Relaxed surfaces of AgZnAsO4 (P63)

Miller indices refer to the conventional cell with roughly a = 8.9 Å, c = 8.5 Å. A slab's termination, or an adsorbate's site, needn't be the most stable one. Unless it was free, the lattice is the bulk crystal's, which may come from another functional.

A (0001) slab (12 Ag, 12 As, 48 O and 12 Zn atoms), relaxed in r2SCAN with the first 38 atoms held:
84
Lattice="9.0674 0 0 -4.5337 7.8526 0 0 0 29.4375" pbc="T T F"
Ag 0 0 11.542
Ag 4.534 2.618 11.454
O 2.882 1.016 11.593
O 6.746 1.988 11.593
O 3.973 4.848 11.593
O -0.204 3.267 12.871
O 1.806 6.042 12.871
O -1.602 6.396 12.871
As 2.981 0.22 13.089
As 7.386 2.472 13.089
As 3.234 5.161 13.089
O 1.617 0.749 13.947
O 4.408 0.71 13.853
O 7.61 1.026 13.947
Zn 1.301 2.678 13.95
O 6.249 3.462 13.853
O 2.945 3.681 13.853
Zn -2.865 5.387 13.95
O 4.374 6.077 13.947
Zn 1.564 7.64 13.95
Ag 4.534 2.618 15.488
Ag 0 5.235 15.598
Ag 0 0 15.686
O 0.561 3.004 15.737
O -2.212 5.865 15.737
O 1.651 6.836 15.737
O 6.136 1.457 17.014
O 2.728 1.811 17.014
O 4.738 4.585 17.014
As 1.3 2.692 17.233
As -2.852 5.381 17.233
As 1.552 7.632 17.233
O 1.589 4.172 17.997
O -1.715 4.39 17.997
O 0.126 7.143 17.997
O 0.16 1.775 18.091
O -3.076 6.826 18.091
O 2.916 7.103 18.091
Ag 0 5.235 7.2
O 0.425 3.005 7.445
O -2.143 5.982 7.445
O 1.719 6.718 7.445
Ag 0 0 8.018
Ag 4.534 2.618 8.358
O 6.354 1.377 8.601
O 2.549 1.661 8.601
O 4.698 4.814 8.601
As 1.209 2.696 8.869
As -2.803 5.458 8.869
As 1.594 7.552 8.869
Zn 2.968 0.196 9.799
Zn 7.414 2.472 9.799
O 1.666 4.066 9.764
O -1.845 4.377 9.764
Zn 3.22 5.184 9.799
O 0.179 7.262 9.764
O 0.154 1.778 9.865
O -3.071 6.83 9.865
O 2.917 7.098 9.865
Ag 0 5.235 11.215
Zn 2.97 0.209 18.065
Zn 7.402 2.467 18.065
Zn 3.23 5.176 18.065
Ag 4.534 2.618 19.563
Ag 0 5.235 19.577
Ag 0 0 19.775
O 2.876 1.027 19.869
O 6.741 1.977 19.869
O 3.985 4.849 19.869
O -0.208 3.308 21.128
O 1.773 6.018 21.128
O -1.565 6.379 21.128
As 3.075 0.207 21.354
As 7.35 2.559 21.354
As 3.176 5.086 21.354
Zn 1.329 2.477 21.804
Zn -3.053 5.463 21.804
Zn 1.724 7.765 21.804
O 4.535 0.631 22.043
O 2.813 3.61 22.043
O 6.253 3.611 22.043
O 1.727 0.69 22.254
O 7.606 1.151 22.254
O 4.267 6.012 22.254

A (11-20) slab (18 Ag, 18 As, 72 O and 18 Zn atoms), relaxed in r2SCAN with the first 54 atoms held:
126
Lattice="8.288 0 0 0 15.7052 0 0 0 28.0011" pbc="T T F"
O 7.518 12.438 11.529
O 0.307 1.775 11.574
O 0.213 7.143 11.608
Ag 2.046 0 11.734
Ag 6.19 0 11.734
Ag 1.848 5.235 11.734
Ag 6.102 5.235 11.734
Ag 1.958 10.47 11.734
Ag 5.992 10.47 11.734
O 3.374 3.267 11.938
O 4.357 8.562 11.86
O 4.451 13.93 11.894
O 2.096 12.701 12.295
Zn 0.309 13.027 13.035
As 3.593 13.013 13.033
O 4.451 1.026 13.191
O 3.374 6.396 13.336
Zn 0.309 8.065 13.297
As 3.593 8.073 13.286
O 4.357 11.533 13.323
Zn 0.309 2.466 13.402
As 3.593 2.472 13.415
O 0.213 4.39 13.449
O 2.096 8.869 13.385
O 0.307 14.956 13.351
O 7.518 9.663 13.54
O 6.24 5.865 13.946
O 2.096 1.988 14.055
O 3.374 13.895 14.461
O 4.357 3.462 14.552
Zn 4.453 5.387 14.599
As 7.737 5.381 14.586
O 4.451 8.602 14.65
O 6.24 14.689 14.616
O 7.518 1.457 14.666
O 0.213 12.025 14.678
Zn 4.453 15.493 14.704
As 7.737 15.485 14.715
O 0.307 6.826 14.81
Zn 4.453 10.531 14.966
As 7.737 10.545 14.968
O 6.24 10.857 15.707
O 7.518 4.585 16.063
O 0.307 9.628 16.108
O 0.213 14.995 16.141
Ag 1.958 2.618 16.267
Ag 5.992 2.618 16.267
Ag 2.046 7.853 16.267
Ag 6.19 7.853 16.267
Ag 1.848 13.088 16.267
Ag 6.102 13.088 16.267
O 4.357 0.71 16.394
O 4.451 6.077 16.427
O 3.374 11.12 16.472
Ag 2.967 2.755 7.087
O 4.247 1.05 7.184
O 4.346 6.05 7.275
O 3.131 11.236 7.438
Ag 1.941 13.1 7.639
O 1.792 15.563 7.63
Ag 6.355 6.605 7.694
O 2.125 4.571 7.991
As 3.382 0.11 8.251
As 3.618 5.276 8.549
O 3.931 14.252 8.479
O 4.574 9.097 8.658
O 0.008 6.96 8.828
As 3.603 10.462 8.819
O 8.108 12.205 8.833
O 7.925 1.863 8.914
Zn 0.513 0.229 8.971
Zn 0.716 5.188 9.078
O 4.583 4.055 9.185
Zn 0.469 10.52 9.323
O 2.168 9.788 9.577
O 3.209 0.921 9.782
O 3.063 6.294 9.814
O 6.386 14.226 9.771
O 4.318 11.456 10.02
Zn 4.61 13.35 10.011
Zn 4.246 7.844 10.065
O 7.516 9.318 10.137
As 7.748 13.301 10.088
O 0.732 14.427 10.145
Zn 4.204 2.522 10.274
O 7.938 4.224 10.33
O 6.058 6.98 10.291
As 7.608 7.644 10.253
As 7.615 2.548 10.417
O 6.044 2.318 10.984
O 1.9 5.535 17.017
As 3.471 5.304 17.584
As 3.464 0.209 17.748
O 1.914 0.872 17.71
O 3.794 3.629 17.671
Zn 0.06 5.331 17.727
Zn 0.102 0.009 17.937
O 4.876 9.131 17.856
As 3.604 10.257 17.913
O 3.372 14.239 17.864
Zn 0.466 10.208 17.99
O 0.174 12.102 17.982
O 7.207 1.558 18.187
O 7.353 6.932 18.219
O 2.242 9.332 18.23
O 6.312 13.769 18.424
Zn 4.613 13.037 18.678
O 0.439 3.798 18.816
Zn 4.86 2.665 18.923
Zn 4.657 7.623 19.03
O 3.781 5.99 19.087
O 4.152 0.893 19.173
O 3.964 11.353 19.168
As 7.747 13.096 19.182
O 0.43 14.461 19.343
As 7.762 2.577 19.452
O 8.075 9.306 19.522
As 7.526 7.742 19.75
O 6.269 3.282 20.01
Ag 2.211 1.248 20.307
O 5.936 7.995 20.372
Ag 6.085 10.458 20.362
O 7.275 12.322 20.563
O 0.202 1.803 20.726
O 0.103 6.803 20.817
Ag 7.111 5.097 20.915

A (10-10) slab (12 Ag, 12 As, 48 O and 12 Zn atoms), relaxed in r2SCAN with the first 40 atoms held:
84
Lattice="8.288 0 0 0 9.0674 0 0 0 30.5359" pbc="T T F"
O 6.24 5.095 11.661
O 3.374 4.329 11.924
O 4.357 1.715 12.119
O 4.357 7.478 12.337
O 0.213 6.123 12.829
O 0.213 2.818 13.047
O 7.518 0.204 13.242
O 2.096 8.507 13.505
Zn 0.309 7.766 13.831
As 3.593 7.768 13.817
Ag 1.848 4.534 13.892
Ag 6.102 4.534 13.892
Zn 4.453 1.669 14.043
As 7.737 1.681 14.038
O 6.24 2.321 14.522
O 3.374 6.34 14.699
O 4.451 8.908 14.734
O 3.374 2.932 15.053
O 0.307 1.458 15.483
O 6.24 6.185 15.493
O 0.213 4.66 15.8
O 0.307 7.45 15.76
Zn 4.453 6.097 16.297
As 7.737 6.086 16.289
Ag 2.046 0 16.509
Ag 6.19 0 16.509
Zn 0.309 2.97 16.722
As 3.593 2.981 16.73
O 4.357 4.408 17.219
O 4.451 1.617 17.259
O 2.096 2.882 17.526
O 4.451 7.61 17.536
O 7.518 6.136 17.966
O 0.307 0.16 18.285
O 7.518 2.728 18.32
O 2.096 6.746 18.497
Zn 0.309 7.399 18.975
As 3.593 7.386 18.981
Ag 1.958 4.534 19.127
Ag 5.992 4.534 19.127
O 4.043 7.324 6.923
O 6.177 2.1 7.776
O 8.174 0.146 7.903
O 0.533 2.863 7.928
As 7.742 1.706 8.39
Ag 1.467 4.756 8.414
Ag 5.744 4.37 8.466
As 3.708 7.29 8.501
Zn 4.806 1.274 8.782
O 2.069 6.875 8.965
Zn 0.481 7.92 9.083
O 4.615 6.133 9.389
O 3.919 8.802 9.356
O 4.261 2.921 9.66
O 7.461 1.587 10.094
O 0.324 4.667 10.496
O 7.595 7.267 10.461
O 2.005 2.082 10.867
Zn 0.229 2.825 11.122
As 3.491 2.819 11.162
Ag 2.329 8.878 11.157
Ag 6.02 0.034 11.286
Zn 4.456 5.827 11.294
As 7.742 5.82 11.352
Zn 4.487 1.304 19.174
As 7.714 1.291 19.216
O 6.24 0.561 19.577
O 3.386 8.87 19.755
O 4.219 3.021 19.992
O 4.32 6.225 19.968
O 0.169 1.777 20.674
O 0.273 7.663 20.87
Zn 0.24 3.607 21.179
O 7.429 5.133 21.247
O 2.099 3.922 21.44
Ag 1.799 0.132 21.649
As 3.595 3.118 21.584
Zn 5.172 5.707 21.647
Ag 5.099 0.039 21.952
As 7.844 6.662 22.062
O 3.49 1.572 22.249
O 6.2 7.202 22.242
O 4.622 4.122 22.459
O 0.465 6.546 23.39

A (11-22) slab (24 Ag, 24 As, 96 O and 24 Zn atoms), relaxed in r2SCAN with the first 74 atoms held:
168
Lattice="12.2845 0 0 0 15.7052 0 0 0 28.3668" pbc="T T F"
O 2.577 5.865 11.853
O 5.828 7.143 11.944
O 8.639 9.84 11.927
O 5.916 1.775 11.991
O 11.784 0.71 12.114
O 11.823 6.077 12.206
As 10.403 5.161 12.343
O 2.083 14.689 12.305
O 10.032 14.248 12.385
As 10.216 0.22 12.513
O 3.739 9.663 12.523
As 10.121 10.324 12.6
O 1.278 10.857 13.041
Zn 4.84 13.027 12.979
O 10.704 3.681 13.101
O 9.201 6.042 13.144
O 10.865 8.879 13.082
Zn 4.569 2.466 13.226
Ag 0.696 2.618 13.236
O 4.469 4.39 13.186
Ag 6.838 5.235 13.236
Zn 4.646 8.065 13.156
O 4.605 14.956 13.19
O 2.908 1.457 13.282
Ag 6.913 10.47 13.318
Ag 0.771 13.088 13.318
Ag 6.972 0 13.382
As 3.115 5.381 13.39
Ag 0.83 7.853 13.382
As 3.02 15.485 13.477
As 2.833 10.545 13.648
O 6.592 12.701 13.798
O 9.797 11.315 13.931
O 3.562 12.025 14.016
Zn 9.828 13.239 14.033
O 9.788 0.749 14.066
Zn 9.75 7.64 14.104
O 1.877 4.585 14.225
O 3.528 6.826 14.174
Zn 9.557 2.678 14.281
O 7.717 3.267 14.501
O 5.787 8.869 14.534
O 11.515 13.717 14.912
O 5.293 1.988 14.986
O 2.57 9.628 15.049
O 2.482 14.995 15.003
O 8.438 8.562 15.173
O 8.476 13.93 15.265
O 6.686 6.396 15.444
O 11.021 6.836 15.364
As 7.057 13.013 15.401
O 0.393 1.811 15.581
As 6.87 8.073 15.572
As 6.775 2.472 15.659
Zn 1.494 5.174 16.037
O 7.518 1.026 16.141
O 10.216 3.004 16.1
Zn 1.3 0.212 16.214
O 1.258 7.103 16.248
O 7.358 11.533 16.16
O 1.123 12.243 16.245
O 5.855 13.895 16.203
O 11.846 9.309 16.341
Zn 1.222 10.319 16.285
Ag 9.634 10.47 16.295
Ag 3.492 13.088 16.295
Ag 9.768 0 16.441
Ag 3.566 2.618 16.376
Ag 9.709 5.235 16.376
Ag 3.626 7.853 16.441
As 12.053 13.234 16.449
As 11.958 7.632 16.536
As 11.771 2.692 16.706
O 3.246 4.848 16.857
O 1.726 13.85 8.204
Ag 11.539 10.349 8.394
O 11.588 12.415 8.375
O 1.882 3.379 8.582
O 11.574 2.077 8.738
O 11.733 8.281 8.685
O 2.229 8.864 8.699
Ag 3.731 13.794 8.664
O 5.795 13.918 8.945
O 5.514 6.668 9.189
As 0.687 12.99 9.182
Ag 3.433 6.22 9.311
Zn 3.241 2.324 9.444
O 1.223 6.384 9.42
As 0.658 2.606 9.475
As 0.983 8.069 9.455
O 7.233 1.838 9.565
O 4.817 3.137 9.78
Ag 9.936 8.087 9.848
O 7.753 12.158 9.892
O 1.707 1.272 10.028
Ag 9.833 2.642 9.997
O 1.539 11.721 9.968
Ag 3.558 10.125 10.052
O 7.91 7.31 10.197
O 5.989 9.295 10.167
Ag 9.994 13.031 10.22
As 6.434 13.187 10.292
Zn 8.092 5.464 10.447
As 6.205 7.613 10.353
O 12.267 13.974 10.387
Zn 7.636 0.264 10.484
As 6.219 2.719 10.599
Zn 7.412 10.446 10.572
O 9.859 4.882 10.745
O 0.379 3.504 10.896
Zn 0.906 5.339 11.014
Zn 0.865 15.534 11.011
O 6.96 4.143 11.087
O 0.807 8.632 11.063
Zn 0.638 10.559 11.188
O 5.364 12.257 11.232
O 7.148 14.387 11.276
O 11.041 11.124 11.448
O 9.117 0.986 11.475
O 6.481 3.514 16.971
O 0.24 4.15 17.093
O 6.348 8.613 17.102
Zn 6.505 5.454 17.164
Zn 6.162 10.556 17.312
O 0.245 14.649 17.255
Zn 6.507 15.429 17.289
O 10.868 12.431 17.362
O 2.588 0.899 17.593
O 4.324 11.128 17.67
O 11.524 1.734 18.106
O 8.227 5.963 18.071
O 11.418 7.216 18.088
O 2.007 9.66 18.094
O 3.97 14.113 18.212
O 8.21 14.917 18.161
O 5.01 6.229 18.288
O 9.133 9.416 18.329
O 5.199 0.738 18.515
As 3.67 5.146 18.483
As 3.65 0.045 18.584
Zn 9.657 7.696 18.879
Zn 2.583 7.909 18.91
As 3.346 10.476 18.862
O 10.089 4.167 19.025
Zn 9.943 2.315 19.05
O 2.359 6.098 19.146
O 6.9 10.969 19.074
Zn 10.102 12.775 19.069
Ag 12.253 5.289 19.187
O 3.944 3.781 19.346
Ag 6.115 2.812 19.375
Ag 0.257 15.591 19.398
As 8.766 5.159 19.534
Ag 6.258 7.837 19.571
As 8.327 10.185 19.637
O 3.951 9.103 19.66
Zn 2.99 13.446 19.747
O 10.281 14.549 19.802
As 8.705 15.274 19.762
O 2.763 11.642 19.947
O 8.841 1.231 20.014
Ag 6.9 12.896 19.979
O 2.731 15.362 20.028
O 9.345 11.44 20.162
O 7.567 4.306 20.264
O 9.547 6.437 20.31
O 7.884 8.983 20.689
O 7.607 14.67 20.858
